Relaxed crystal structures

In15IrSe16S8 (Cm), relaxed in r2SCAN+rVV10:
{"group": "Cm", "cell": {"a": 15.036, "b": 14.71, "c": 13.767, "beta": 121.77}, "sites": [["In", "2a", 0, 0, 0], ["In", "2a", 0.2392, 0, 0.0239], ["In", "2a", 0.489, 0, 0.0165], ["In", "4b", 0.2116, 0.2593, 0.5131], ["In", "4b", 0.2241, 0.1319, 0.2681], ["In", "4b", 0.2335, 0.3711, 0.268], ["In", "4b", 0.2412, 0.1193, 0.7668], ["In", "4b", 0.2455, 0.3798, 0.7833], ["In", "4b", 0.481, 0.2545, 0.5276], ["Ir", "2a", 0.7553, 0, 0.0519], ["Se", "2a", 0.1294, 0, 0.8033], ["Se", "2a", 0.3829, 0, 0.7925], ["Se", "2a", 0.6543, 0, 0.8473], ["Se", "2a", 0.8767, 0, 0.7807], ["Se", "4b", 0.1094, 0.2574, 0.2913], ["Se", "4b", 0.111, 0.3809, 0.563], ["Se", "4b", 0.1174, 0.1214, 0.5466], ["Se", "4b", 0.1329, 0.1341, 0.0468], ["Se", "4b", 0.1384, 0.385, 0.047], ["Se", "4b", 0.3751, 0.2465, 0.3057], ["S", "2a", 0.2741, 0, 0.39], ["S", "2a", 0.4256, 0, 0.146], ["S", "2a", 0.7985, 0, 0.3958], ["S", "2a", 0.924, 0, 0.1183], ["S", "4b", 0.311, 0.2448, 0.8991], ["S", "4b", 0.4003, 0.2625, 0.6396]]}

In15MoSe16S8 (Cm), relaxed in r2SCAN+rVV10:
{"group": "Cm", "cell": {"a": 14.757, "b": 14.773, "c": 13.831, "beta": 121.06}, "sites": [["In", "2a", 0, 0, 0], ["In", "2a", 0.2413, 0, 0.0017], ["In", "2a", 0.5019, 0, 0.9916], ["In", "4b", 0.2283, 0.2575, 0.4974], ["In", "4b", 0.2369, 0.1306, 0.2524], ["In", "4b", 0.2415, 0.3804, 0.7578], ["In", "4b", 0.2432, 0.1192, 0.7478], ["In", "4b", 0.2445, 0.3702, 0.2465], ["In", "4b", 0.4926, 0.253, 0.5036], ["Mo", "2a", 0.7627, 0, 0.0199], ["Se", "2a", 0.1294, 0, 0.7832], ["Se", "2a", 0.3877, 0, 0.7727], ["Se", "2a", 0.6373, 0, 0.8068], ["Se", "2a", 0.8859, 0, 0.7813], ["Se", "4b", 0.1235, 0.2565, 0.2783], ["Se", "4b", 0.1241, 0.382, 0.5388], ["Se", "4b", 0.1303, 0.1206, 0.529], ["Se", "4b", 0.1354, 0.1309, 0.0333], ["Se", "4b", 0.1476, 0.3761, 0.027], ["Se", "4b", 0.3878, 0.2458, 0.2847], ["S", "2a", 0.2948, 0, 0.3746], ["S", "2a", 0.432, 0, 0.1167], ["S", "2a", 0.8053, 0, 0.3702], ["S", "2a", 0.9457, 0, 0.1398], ["S", "4b", 0.3059, 0.2469, 0.8747], ["S", "4b", 0.4178, 0.2603, 0.6225]]}

AgIn15Se16S8 (P1), relaxed in r2SCAN+rVV10:
{"group": "P1", "cell": {"a": 9.98, "b": 13.836, "c": 10.859, "alpha": 112.12, "beta": 90.71, "gamma": 109.77}, "sites": [["Ag", "1a", 0.8764, 0.52, 0.1203], ["In", "1a", 0.7449, 0.7445, 0.2484], ["In", "1a", 0.1541, 0.489, 0.8712], ["In", "1a", 0.5146, 0.7432, -0.0009], ["In", "1a", 0.61, -0.0114, 0.3749], ["In", "1a", 0.4903, 0.2417, 0.4797], ["In", "1a", 0.8876, 0.002, 0.1298], ["In", "1a", 0.2628, 0.2529, 0.2407], ["In", "1a", 0.3682, 0.4997, 0.6171], ["In", "1a", 0.2409, 0.7539, 0.7558], ["In", "1a", 0.6441, 0.4949, 0.375], ["In", "1a", 0.0143, 0.757, 0.5073], ["In", "1a", 0.1082, 0.0061, 0.8768], ["In", "1a", 0.982, 0.2605, 0.9987], ["In", "1a", 0.3876, 0.0044, 0.6289], ["In", "1a", 0.7714, 0.2522, 0.7328], ["Se", "1a", 0.4943, 0.7707, 0.2539], ["Se", "1a", 0.6315, 0.5251, 0.1468], ["Se", "1a", 0.7942, 0.7834, 0.0284], ["Se", "1a", 0.4322, 0.5266, 0.8693], ["Se", "1a", 0.2496, 0.2832, 0.4968], ["Se", "1a", 0.3663, 0.0261, 0.3967], ["Se", "1a", 0.5384, 0.2774, 0.2583], ["Se", "1a", 0.1644, 0.0348, 0.1307], ["Se", "1a", -0.0045, 0.7882, 0.7612], ["Se", "1a", 0.1241, 0.536, 0.6568], ["Se", "1a", 0.2909, 0.7864, 0.5324], ["Se", "1a", 0.9207, 0.5423, 0.3749], ["Se", "1a", 0.7451, 0.3022, -0.0123], ["Se", "1a", 0.8644, 0.0417, 0.9112], ["Se", "1a", 0.0436, 0.2717, 0.764], ["Se", "1a", 0.6628, 0.0329, 0.6342], ["S", "1a", 0.9331, 0.876, 0.4363], ["S", "1a", 0.1159, 0.5921, 0.092], ["S", "1a", 0.6971, 0.3688, 0.6507], ["S", "1a", 0.8054, 0.1159, 0.3171], ["S", "1a", 0.4348, 0.87, 0.943], ["S", "1a", 0.5585, 0.6197, 0.5473], ["S", "1a", 0.1853, 0.3771, 0.1783], ["S", "1a", 0.3055, 0.1247, 0.8103]]}

In15IrSe16S8 (Cm), relaxed in r2SCANh:
{"group": "Cm", "cell": {"a": 15.187, "b": 14.87, "c": 13.985, "beta": 121.77}, "sites": [["In", "2a", 0, 0, 0], ["In", "2a", 0.2385, 0, 0.0224], ["In", "2a", 0.49, 0, 0.017], ["In", "4b", 0.2169, 0.2578, 0.5148], ["In", "4b", 0.2276, 0.1321, 0.2676], ["In", "4b", 0.2353, 0.3708, 0.2679], ["In", "4b", 0.2408, 0.1191, 0.767], ["In", "4b", 0.2453, 0.3805, 0.7816], ["In", "4b", 0.4843, 0.2534, 0.5252], ["Ir", "2a", 0.7524, 0, 0.0481], ["Se", "2a", 0.1326, 0, 0.8052], ["Se", "2a", 0.382, 0, 0.7968], ["Se", "2a", 0.657, 0, 0.8468], ["Se", "2a", 0.8772, 0, 0.784], ["Se", "4b", 0.1174, 0.2564, 0.2962], ["Se", "4b", 0.1168, 0.3782, 0.5636], ["Se", "4b", 0.1218, 0.1238, 0.5497], ["Se", "4b", 0.1343, 0.1313, 0.0494], ["Se", "4b", 0.1393, 0.3867, 0.0497], ["Se", "4b", 0.3762, 0.2473, 0.3067], ["S", "2a", 0.276, 0, 0.3843], ["S", "2a", 0.4231, 0, 0.1401], ["S", "2a", 0.7984, 0, 0.3901], ["S", "2a", 0.9184, 0, 0.1098], ["S", "4b", 0.308, 0.2457, 0.8927], ["S", "4b", 0.4037, 0.2607, 0.6345]]}

PdIn15Se16S8 (P1), relaxed in r2SCAN+rVV10:
{"group": "P1", "cell": {"a": 10.704, "b": 13.969, "c": 10.169, "alpha": 112.21, "beta": 90.43, "gamma": 111.99}, "sites": [["Pd", "1a", 0.9064, 0.5218, 0.1485], ["In", "1a", 0.7601, 0.7557, 0.2484], ["In", "1a", 0.1241, 0.4893, 0.8435], ["In", "1a", 0.5017, 0.7516, 0.0239], ["In", "1a", 0.623, 0.0014, 0.4038], ["In", "1a", 0.5027, 0.245, 0.4779], ["In", "1a", 0.8727, 0.0061, 0.1275], ["In", "1a", 0.2558, 0.2487, 0.2527], ["In", "1a", 0.3897, 0.5018, 0.6385], ["In", "1a", 0.2494, 0.7503, 0.7477], ["In", "1a", 0.6307, 0.4926, 0.3578], ["In", "1a", 0.0029, 0.7395, 0.5053], ["In", "1a", 0.1031, -0.0089, 0.8797], ["In", "1a", 1.0061, 0.2538, 0.985], ["In", "1a", 0.3662, 0.0063, 0.6205], ["In", "1a", 0.7627, 0.27, 0.7679], ["Se", "1a", 0.5298, 0.782, 0.2977], ["Se", "1a", 0.6789, 0.5374, 0.1281], ["Se", "1a", 0.7607, 0.7857, 0.007], ["Se", "1a", 0.3862, 0.5317, 0.9133], ["Se", "1a", 0.2785, 0.283, 0.5276], ["Se", "1a", 0.3916, 0.0258, 0.3722], ["Se", "1a", 0.5115, 0.2731, 0.2342], ["Se", "1a", 0.1307, 0.0305, 0.1569], ["Se", "1a", 0.0137, 0.7723, 0.7796], ["Se", "1a", 0.1618, 0.5318, 0.6116], ["Se", "1a", 0.2676, 0.786, 0.5098], ["Se", "1a", 0.8892, 0.5189, 0.3872], ["Se", "1a", 0.7975, 0.3132, 0.0453], ["Se", "1a", 0.8812, 0.0339, 0.8847], ["Se", "1a", 0.0094, 0.2693, 0.7342], ["Se", "1a", 0.6283, 0.05, 0.6815], ["S", "1a", 0.9485, 0.8735, 0.4468], ["S", "1a", -0.02, 0.5781, -0.0307], ["S", "1a", 0.692, 0.3784, 0.6714], ["S", "1a", 0.8074, 0.1246, 0.3309], ["S", "1a", 0.4287, 0.8726, 0.9554], ["S", "1a", 0.5781, 0.6196, 0.565], ["S", "1a", 0.1976, 0.3744, 0.1806], ["S", "1a", 0.2831, 0.1201, 0.8103]]}

In15WSe16S8 (Cm), relaxed in r2SCAN+rVV10:
{"group": "Cm", "cell": {"a": 14.752, "b": 14.772, "c": 13.833, "beta": 121.06}, "sites": [["In", "2a", 0, 0, 0], ["In", "2a", 0.2419, 0, 0.0038], ["In", "2a", 0.5036, 0, 0.9949], ["In", "4b", 0.2287, 0.2579, 0.4993], ["In", "4b", 0.2378, 0.1309, 0.2544], ["In", "4b", 0.2433, 0.3801, 0.7603], ["In", "4b", 0.2457, 0.1191, 0.7502], ["In", "4b", 0.2459, 0.3706, 0.2495], ["In", "4b", 0.4936, 0.2533, 0.5067], ["W", "2a", 0.7689, 0, 0.0263], ["Se", "2a", 0.1314, 0, 0.7853], ["Se", "2a", 0.3904, 0, 0.7753], ["Se", "2a", 0.6427, 0, 0.8132], ["Se", "2a", 0.887, 0, 0.7817], ["Se", "4b", 0.1241, 0.2568, 0.2803], ["Se", "4b", 0.1245, 0.382, 0.5414], ["Se", "4b", 0.1315, 0.1206, 0.5315], ["Se", "4b", 0.1356, 0.131, 0.0353], ["Se", "4b", 0.1517, 0.3773, 0.0304], ["Se", "4b", 0.3891, 0.2458, 0.2876], ["S", "2a", 0.2933, 0, 0.3762], ["S", "2a", 0.4324, 0, 0.1192], ["S", "2a", 0.8069, 0, 0.3739], ["S", "2a", 0.9483, 0, 0.1439], ["S", "4b", 0.3084, 0.2467, 0.8773], ["S", "4b", 0.4182, 0.2612, 0.6248]]}

In15WSe16S8 (Cm), relaxed in r2SCAN+rVV10:
{"group": "Cm", "cell": {"a": 15.011, "b": 14.764, "c": 13.906, "beta": 122.01}, "sites": [["In", "2a", 0, 0, 0], ["In", "2a", 0.221, 0, -0.0145], ["In", "2a", 0.5138, 0, 1.0521], ["In", "4b", 0.2567, 0.2523, 0.5025], ["In", "4b", 0.259, 0.1306, 0.2445], ["In", "4b", 0.252, 0.3768, 0.7507], ["In", "4b", 0.2559, 0.1173, 0.7562], ["In", "4b", 0.2678, 0.3721, 0.2551], ["In", "4b", 0.5155, 0.2535, 0.4969], ["W", "2a", 0.7358, 0, -0.0077], ["Se", "2a", 0.1269, 0, 0.7681], ["Se", "2a", 0.406, 0, 0.817], ["Se", "2a", 0.6417, 0, 0.7873], ["Se", "2a", 0.8927, 0, 0.7809], ["Se", "4b", 0.1505, 0.2548, 0.2829], ["Se", "4b", 0.1476, 0.3799, 0.5318], ["Se", "4b", 0.1563, 0.1203, 0.535], ["Se", "4b", 0.125, 0.1342, 0.0261], ["Se", "4b", 0.1538, 0.3806, 0.0328], ["Se", "4b", 0.405, 0.2485, 0.2762], ["S", "2a", 0.3014, 0, 0.3659], ["S", "2a", 0.4005, 0, 0.1364], ["S", "2a", 0.8386, 0, 0.3821], ["S", "2a", 0.9136, 0, 0.1084], ["S", "4b", 0.3083, 0.2497, 0.8768], ["S", "4b", 0.4462, 0.2562, 0.6195]]}

In15RhSe16S8 (P1), relaxed in r2SCAN+rVV10:
{"group": "P1", "cell": {"a": 10.394, "b": 13.814, "c": 10.509, "alpha": 113.19, "beta": 90.9, "gamma": 110.95}, "sites": [["Rh", "1a", 0.8612, 0.5076, 0.1058], ["In", "1a", 0.724, 0.7333, 0.2194], ["In", "1a", 0.1344, 0.4776, 0.8466], ["In", "1a", 0.4914, 0.7571, 0.0003], ["In", "1a", 0.6224, -0.0092, 0.4028], ["In", "1a", 0.5226, 0.2622, 0.5223], ["In", "1a", 0.8912, 0.0099, 0.1501], ["In", "1a", 0.2795, 0.2277, 0.2557], ["In", "1a", 0.3569, 0.4983, 0.6022], ["In", "1a", 0.2129, 0.7429, 0.7365], ["In", "1a", 0.6172, 0.4907, 0.3508], ["In", "1a", 0.0018, 0.7581, 0.4831], ["In", "1a", 0.1016, 0.0003, 0.8866], ["In", "1a", 1.0456, 0.3051, 1.0367], ["In", "1a", 0.3841, 0.0029, 0.6421], ["In", "1a", 0.7794, 0.2393, 0.7688], ["Se", "1a", 0.4928, 0.7709, 0.2597], ["Se", "1a", 0.6279, 0.5106, 0.1119], ["Se", "1a", 0.7577, 0.7887, 0.0036], ["Se", "1a", 0.4065, 0.5363, 0.8714], ["Se", "1a", 0.2776, 0.2804, 0.527], ["Se", "1a", 0.3974, 0.0398, 0.4131], ["Se", "1a", 0.5508, 0.2728, 0.2779], ["Se", "1a", 0.1466, 0.0084, 0.1419], ["Se", "1a", -0.0223, 0.7777, 0.742], ["Se", "1a", 0.1104, 0.5192, 0.6247], ["Se", "1a", 0.2647, 0.7798, 0.5104], ["Se", "1a", 0.892, 0.5346, 0.3446], ["Se", "1a", 0.7906, 0.31, 0.046], ["Se", "1a", 0.9005, 0.0733, 0.9445], ["Se", "1a", 0.0389, 0.2564, 0.7603], ["Se", "1a", 0.6449, 0.0186, 0.6683], ["S", "1a", 0.9232, 0.8731, 0.4065], ["S", "1a", 0.0908, 0.5364, 0.0893], ["S", "1a", 0.7186, 0.3756, 0.716], ["S", "1a", 0.8213, 0.1217, 0.3566], ["S", "1a", 0.3969, 0.8723, 0.9398], ["S", "1a", 0.556, 0.6214, 0.5473], ["S", "1a", 0.2462, 0.3802, 0.2205], ["S", "1a", 0.3051, 0.1219, 0.8322]]}

AuIn15Se16S8 (Cm), relaxed in r2SCAN+rVV10:
{"group": "Cm", "cell": {"a": 14.762, "b": 14.716, "c": 13.755, "beta": 120.83}, "sites": [["Au", "2a", 0, 0, 0], ["In", "2a", 0.2315, 0, 0.9984], ["In", "2a", 0.4691, 0, 0.9863], ["In", "2a", 0.7334, 0, 0.982], ["In", "4b", 0.2287, 0.2471, 0.4898], ["In", "4b", 0.4673, 0.2589, 0.4895], ["In", "4b", 0.472, 0.1193, 0.7358], ["In", "4b", 0.4718, 0.3805, 0.7509], ["In", "4b", 0.4728, 0.1313, 0.2422], ["In", "4b", 0.4835, 0.3708, 0.2331], ["Se", "2a", 0.1179, 0, 0.7789], ["Se", "2a", 0.3554, 0, 0.7676], ["Se", "2a", 0.6171, 0, 0.763], ["Se", "2a", 0.8602, 0, 0.7894], ["Se", "4b", 0.1241, 0.2561, 0.27], ["Se", "4b", 0.3615, 0.3824, 0.5303], ["Se", "4b", 0.3625, 0.2595, 0.2698], ["Se", "4b", 0.3656, 0.1312, 0.0226], ["Se", "4b", 0.3668, 0.1207, 0.5163], ["Se", "4b", 0.3755, 0.374, 0.013], ["S", "2a", 0.047, 0, 0.3582], ["S", "2a", 0.1768, 0, 0.1378], ["S", "2a", 0.5271, 0, 0.3643], ["S", "2a", 0.6592, 0, 0.1036], ["S", "4b", 0.0339, 0.2546, 0.866], ["S", "4b", 0.1565, 0.2393, 0.6119]]}

PtIn15Se16S8 (Cm), relaxed in r2SCAN+rVV10:
{"group": "Cm", "cell": {"a": 14.963, "b": 14.677, "c": 13.854, "beta": 121.63}, "sites": [["Pt", "2a", 0, 0, 0], ["In", "2a", 0.2344, 0, 0.9451], ["In", "2a", 0.4732, 0, 0.9581], ["In", "2a", 0.7256, 0, 0.951], ["In", "4b", 0.222, 0.2469, 0.4627], ["In", "4b", 0.4552, 0.2577, 0.4529], ["In", "4b", 0.4661, 0.1317, 0.2065], ["In", "4b", 0.474, 0.372, 0.2091], ["In", "4b", 0.4763, 0.1194, 0.704], ["In", "4b", 0.478, 0.3808, 0.7188], ["Se", "2a", 0.1161, 0, 0.7271], ["Se", "2a", 0.3634, 0, 0.7392], ["Se", "2a", 0.6201, 0, 0.7309], ["Se", "2a", 0.8836, 0, 0.7766], ["Se", "4b", 0.1158, 0.2515, 0.2424], ["Se", "4b", 0.3513, 0.2556, 0.2325], ["Se", "4b", 0.3535, 0.3813, 0.4983], ["Se", "4b", 0.3585, 0.1205, 0.4851], ["Se", "4b", 0.369, 0.1336, 0.9865], ["Se", "4b", 0.3784, 0.3849, 0.9891], ["S", "2a", 0.0327, 0, 0.3371], ["S", "2a", 0.1727, 0, 0.0759], ["S", "2a", 0.5225, 0, 0.3286], ["S", "2a", 0.6613, 0, 0.0783], ["S", "4b", 0.0445, 0.2545, 0.8344], ["S", "4b", 0.1442, 0.2395, 0.5771]]}
